Relaxed structures: R-3 MgPdF6(01-12) on C2/m Ca3V2O8(100)

3 cells of MgPdF6(01-12) on 2 of Ca3V2O8(100), with [01-1-1] along [010]; the film is strained by +3.3% and −3.5% in the plane and +0.0% along its normal. The learned potential PET-MAD placed the film on the substrate, for up to three pairs of terminations. DFT then relaxed up to 6 Å on each side of the interface, with the rest of the substrate held and the rest of the film rigid, and the same atoms of each slab alone.

The interface (30 Ca, 108 F, 18 Mg, 80 O, 18 Pd and 20 V atoms), relaxed in r2SCAN+rVV10:
274
Lattice="5.4834 0 0 0 14.0708 0 0 0 57.6" pbc="T T F"
O 2.097 4.153 7.275
O 2.097 11.188 7.275
O 2.01 1.525 8.023
Ca 0.077 4.885 7.998
O 2.01 8.56 8.023
Ca 0.077 11.92 7.998
V 2.572 3.038 8.447
V 2.572 10.073 8.447
O 4.307 3.152 8.823
O 4.307 10.187 8.823
O 4.167 6.466 9.065
O 4.167 13.502 9.065
Ca 0.233 1.307 9.528
O 1.269 6.131 9.489
Ca 0.233 8.342 9.528
O 1.269 13.166 9.489
O 1.573 3.381 9.843
O 1.573 10.416 9.843
V 2.831 6.451 10.139
V 2.831 13.487 10.139
O 2.695 0.863 11.01
O 2.695 7.898 11.01
Ca 0.07 4.714 11.177
Ca 0.07 11.75 11.177
O 3.135 5.219 11.295
O 3.135 12.254 11.295
O 5.306 2.42 11.602
O 5.306 9.456 11.602
Ca 2.814 2.927 11.941
Ca 2.814 9.962 11.941
O 0.067 6.73 12.113
O 0.067 13.765 12.113
V 0 1.21 12.813
V 0 8.246 12.813
O 1.403 4.289 13.483
O 4.081 4.289 13.483
O 1.403 11.324 13.483
O 4.081 11.324 13.483
Ca 2.742 6.346 13.634
Ca 2.742 13.381 13.634
O 1.403 1.368 13.786
O 4.081 1.368 13.786
O 1.403 8.403 13.786
O 4.081 8.403 13.786
V 0 4.446 14.455
V 0 11.482 14.455
O 0 5.962 15.199
O 0 12.998 15.199
Ca 2.742 2.64 15.297
Ca 2.742 9.676 15.297
O 0 3.215 15.65
O 0 10.251 15.65
O 2.742 0.326 15.878
O 2.742 7.361 15.878
Ca 0 0.901 16.232
Ca 0 7.936 16.232
O 2.742 4.614 16.329
O 2.742 11.65 16.329
V 2.742 6.13 17.073
V 2.742 13.166 17.073
O 1.339 2.173 17.743
O 4.144 2.173 17.743
O 1.339 9.209 17.743
O 4.144 9.209 17.743
Ca 0 4.231 17.894
Ca 0 11.266 17.894
O 1.339 6.288 18.046
O 4.144 6.288 18.046
O 1.339 13.324 18.046
O 4.144 13.324 18.046
V 2.742 2.331 18.715
V 2.742 9.366 18.715
O 2.742 3.847 19.459
O 2.742 10.882 19.459
Ca 0 0.525 19.557
Ca 0 7.56 19.557
O 2.742 1.1 19.91
O 2.742 8.135 19.91
O 0 5.246 20.138
O 0 12.281 20.138
Ca 2.742 5.821 20.492
Ca 2.742 12.856 20.492
O 0 2.499 20.589
O 0 9.535 20.589
V 0 4.015 21.333
V 0 11.05 21.333
O 1.403 0.058 22.003
O 4.081 0.058 22.003
O 1.403 7.093 22.003
O 4.081 7.093 22.003
Ca 2.742 2.115 22.154
Ca 2.742 9.151 22.154
O 1.403 4.173 22.305
O 4.081 4.173 22.305
O 1.403 11.208 22.305
O 4.081 11.208 22.305
V 0.004 0.222 22.985
V 5.479 7.245 22.969
O 0.035 8.79 23.644
O 5.445 1.73 23.712
Ca 2.905 12.531 23.716
Ca 2.87 5.474 23.847
O 5.349 6.046 24.204
O 5.374 13.047 24.197
O 2.679 3.004 24.369
O 2.604 10.39 24.47
O 2.818 7.692 24.562
Ca 0.232 10.724 24.716
O 2.356 0.262 24.871
Ca 0.304 3.6 25.159
V 2.844 1.752 25.507
V 2.856 9.068 25.542
O 1.585 5.362 26.151
O 4.415 9.371 26.222
O 4.346 1.671 26.346
Ca 0.091 7.226 26.262
Ca 0.384 14.008 26.335
O 4.132 4.465 26.404
O 1.481 9.101 26.549
O 4.261 12.286 26.616
O 1.679 2.077 26.703
O 1.5 12.019 26.745
V 2.962 5.388 27.205
O 3.54 6.939 27.33
V 2.938 12.235 27.682
Ca 0.046 10.462 27.9
Ca 3.411 2.51 28.287
O 3.178 10.764 28.553
O 2.819 13.696 28.61
O 2.715 4.583 28.733
F 0.006 3.421 28.839
F 0.136 8.263 28.757
F 0.005 12.793 28.999
F 4.588 1.307 29.982
F 1.914 1.942 30.025
F 4.746 6.033 30.036
F 1.916 6.783 30.028
F 4.965 10.59 30.28
F 1.916 11.628 30.342
Pd 0.269 7.574 30.54
Mg 3.061 10.005 30.514
Mg 2.887 0.249 30.566
Pd 0.245 2.794 30.616
Mg 2.98 5.219 30.574
Pd 0.219 12.268 30.822
F 4.044 8.35 30.971
F 1.373 9.09 30.989
F 4.066 3.6 31.108
F 1.277 4.295 31.186
F 3.964 12.908 31.299
F 1.091 13.888 31.292
F 0.449 6.87 32.319
F 3.182 1.179 32.401
F 0.453 2.108 32.398
F 3.179 5.919 32.432
F 3.196 10.598 32.431
F 0.469 11.489 32.536
F 2.398 8.373 33.638
F 5.065 9.117 33.641
F 2.408 3.675 33.652
F 5.076 4.444 33.652
F 2.398 13.057 33.657
F 5.078 13.818 33.673
Pd 3.406 0.518 34.193
Mg 0.667 2.861 34.202
Pd 3.408 5.209 34.2
Mg 0.666 7.548 34.181
Pd 3.408 9.898 34.197
Mg 0.672 12.257 34.27
F 1.733 1.278 34.742
F 4.413 2.056 34.748
F 1.733 5.969 34.742
F 4.413 6.746 34.748
F 1.733 10.659 34.742
F 4.413 11.436 34.748
F 0.873 3.591 36.019
F 3.638 4.483 35.958
F 0.873 8.281 36.019
F 3.638 9.174 35.958
F 0.873 12.972 36.019
F 3.638 13.864 35.958
F 0.097 1.331 37.226
F 2.777 2.108 37.237
F 0.097 6.021 37.226
F 2.777 6.798 37.237
F 0.097 10.711 37.226
F 2.777 11.488 37.237
Mg 3.849 0.52 37.775
Pd 1.106 2.865 37.775
Mg 3.849 5.21 37.775
Pd 1.106 7.556 37.775
Mg 3.849 9.901 37.775
Pd 1.106 12.246 37.775
F 4.919 3.623 38.315
F 2.116 4.401 38.321
F 4.919 8.314 38.315
F 2.116 9.091 38.321
F 4.919 13.004 38.315
F 2.116 13.781 38.321
F 1.341 2.138 39.532
F 1.341 6.829 39.532
F 1.341 11.519 39.532
F 4.06 1.246 39.592
F 4.06 5.936 39.592
F 4.06 10.627 39.592
F 3.283 3.676 40.799
F 0.48 4.453 40.81
F 3.283 8.366 40.799
F 0.48 9.143 40.81
F 3.283 13.056 40.799
F 0.48 13.834 40.81
Pd 4.293 0.52 41.348
Mg 1.552 2.865 41.348
Pd 4.293 5.21 41.348
Mg 1.552 7.556 41.348
Pd 4.293 9.901 41.348
Mg 1.552 12.246 41.348
F 2.622 1.278 41.889
F 5.302 2.056 41.894
F 2.622 5.969 41.889
F 5.302 6.746 41.894
F 2.622 10.659 41.889
F 5.302 11.436 41.894
F 4.527 4.483 43.105
F 4.527 9.174 43.105
F 4.527 13.864 43.105
F 1.763 3.591 43.165
F 1.763 8.281 43.165
F 1.763 12.972 43.165
F 0.987 1.331 44.372
F 3.666 2.108 44.383
F 0.987 6.021 44.372
F 3.666 6.798 44.383
F 0.987 10.711 44.372
F 3.666 11.488 44.383
Pd 1.991 2.862 44.913
Pd 1.991 7.553 44.913
Pd 1.991 12.243 44.913
Mg 4.735 0.535 44.963
Mg 4.735 5.225 44.963
Mg 4.735 9.915 44.963
F 0.328 3.633 45.481
F 3.01 4.378 45.502
F 0.328 8.323 45.481
F 3.01 9.068 45.502
F 0.328 13.014 45.481
F 3.01 13.758 45.502
F 2.214 2.077 46.647
F 2.214 6.768 46.647
F 2.214 11.458 46.647
F 4.94 1.254 46.804
F 4.94 5.944 46.804
F 4.94 10.634 46.804
F 4.083 3.731 48.108
F 1.341 4.429 48.096
F 4.083 8.422 48.108
F 1.341 9.119 48.096
F 4.083 13.112 48.108
F 1.341 13.809 48.096
Mg 2.384 2.798 48.414
Mg 2.384 7.488 48.414
Mg 2.384 12.178 48.414
Pd 5.154 0.546 48.626
Pd 5.154 5.236 48.626
Pd 5.154 9.926 48.626
F 3.495 1.369 49.176
F 0.739 2.052 49.157
F 3.495 6.06 49.176
F 0.739 6.742 49.157
F 3.495 10.75 49.176
F 0.739 11.433 49.157
F 5.356 4.538 50.34
F 5.356 9.228 50.34
F 5.356 13.918 50.34

The strained slab of R-3 MgPdF6(01-12) alone (108 F, 18 Mg and 18 Pd atoms), relaxed in r2SCAN+rVV10:
144
Lattice="5.4834 0 0 0 14.0708 0 0 0 34.56" pbc="T T F"
F 0.051 3.554 6.517
F 0.051 8.244 6.517
F 0.051 12.935 6.517
F 4.667 1.352 7.702
F 1.902 2.029 7.677
F 4.666 6.043 7.702
F 1.902 6.72 7.677
F 4.666 10.733 7.702
F 1.902 11.41 7.677
Pd 0.251 2.857 8.23
Pd 0.251 7.547 8.23
Pd 0.251 12.237 8.23
Mg 3.015 0.596 8.423
Mg 3.015 5.286 8.423
Mg 3.015 9.976 8.423
F 1.319 4.364 8.743
F 1.319 9.054 8.743
F 1.319 13.745 8.743
F 4.068 3.667 8.751
F 4.068 8.358 8.751
F 4.068 13.048 8.751
F 0.479 2.147 10.045
F 0.479 6.838 10.045
F 0.479 11.528 10.045
F 3.199 1.309 10.196
F 3.199 6 10.196
F 3.199 10.69 10.196
F 2.408 3.707 11.35
F 2.408 8.397 11.35
F 2.408 13.088 11.35
F 5.08 4.45 11.37
F 5.08 9.14 11.37
F 5.08 13.831 11.37
Pd 3.42 0.534 11.929
Mg 0.676 2.857 11.872
Pd 3.42 5.224 11.929
Mg 0.676 7.547 11.872
Pd 3.42 9.914 11.929
Mg 0.676 12.238 11.872
F 1.745 1.286 12.459
F 4.425 2.063 12.464
F 1.745 5.976 12.459
F 4.425 6.754 12.464
F 1.745 10.667 12.459
F 4.425 11.444 12.464
F 0.886 3.599 13.736
F 3.65 4.491 13.675
F 0.886 8.289 13.736
F 3.65 9.181 13.675
F 0.886 12.979 13.736
F 3.65 13.872 13.675
F 0.109 1.338 14.943
F 0.109 6.029 14.943
F 0.109 10.719 14.943
F 2.789 2.116 14.954
F 2.789 6.806 14.954
F 2.789 11.496 14.954
Mg 3.861 0.528 15.492
Pd 1.119 2.873 15.492
Mg 3.861 5.218 15.492
Pd 1.119 7.563 15.492
Mg 3.861 9.908 15.492
Pd 1.119 12.254 15.492
F 4.931 3.631 16.032
F 2.128 4.409 16.038
F 4.931 8.321 16.032
F 2.128 9.099 16.038
F 4.931 13.012 16.032
F 2.128 13.789 16.038
F 1.353 2.146 17.248
F 1.353 6.836 17.248
F 1.353 11.527 17.248
F 4.072 1.254 17.309
F 4.072 5.944 17.309
F 4.072 10.634 17.309
F 3.296 3.683 18.516
F 0.492 4.461 18.527
F 3.296 8.374 18.516
F 0.492 9.151 18.527
F 3.296 13.064 18.516
F 0.492 13.841 18.527
Pd 4.305 0.528 19.065
Mg 1.564 2.873 19.065
Pd 4.305 5.218 19.065
Mg 1.564 7.563 19.065
Pd 4.305 9.909 19.065
Mg 1.564 12.254 19.065
F 2.634 1.286 19.605
F 5.315 2.063 19.611
F 2.634 5.976 19.605
F 5.315 6.754 19.611
F 2.634 10.667 19.605
F 5.315 11.444 19.611
F 4.54 4.491 20.822
F 4.54 9.181 20.822
F 4.54 13.872 20.822
F 1.775 3.599 20.882
F 1.775 8.289 20.882
F 1.775 12.979 20.882
F 0.999 1.338 22.089
F 3.679 2.116 22.1
F 0.999 6.029 22.089
F 3.679 6.806 22.1
F 0.999 10.719 22.089
F 3.679 11.496 22.1
Pd 2.003 2.87 22.63
Pd 2.003 7.56 22.63
Pd 2.003 12.251 22.63
Mg 4.747 0.542 22.68
Mg 4.747 5.233 22.68
Mg 4.747 9.923 22.68
F 0.34 3.641 23.198
F 3.022 4.385 23.219
F 0.34 8.331 23.198
F 3.022 9.075 23.219
F 0.34 13.021 23.198
F 3.022 13.766 23.219
F 2.227 2.085 24.364
F 2.227 6.776 24.364
F 2.227 11.466 24.364
F 4.952 1.262 24.521
F 4.952 5.952 24.521
F 4.952 10.642 24.521
F 4.095 3.739 25.825
F 1.353 4.437 25.813
F 4.095 8.429 25.825
F 1.353 9.127 25.813
F 4.095 13.12 25.825
F 1.353 13.817 25.813
Mg 2.396 2.805 26.131
Mg 2.396 7.496 26.131
Mg 2.396 12.186 26.131
Pd 5.166 0.553 26.343
Pd 5.166 5.244 26.343
Pd 5.166 9.934 26.343
F 3.507 1.377 26.893
F 0.751 2.06 26.874
F 3.507 6.067 26.893
F 0.751 6.75 26.874
F 3.507 10.758 26.893
F 0.751 11.44 26.874
F 5.369 4.545 28.057
F 5.369 9.236 28.057
F 5.369 13.926 28.057
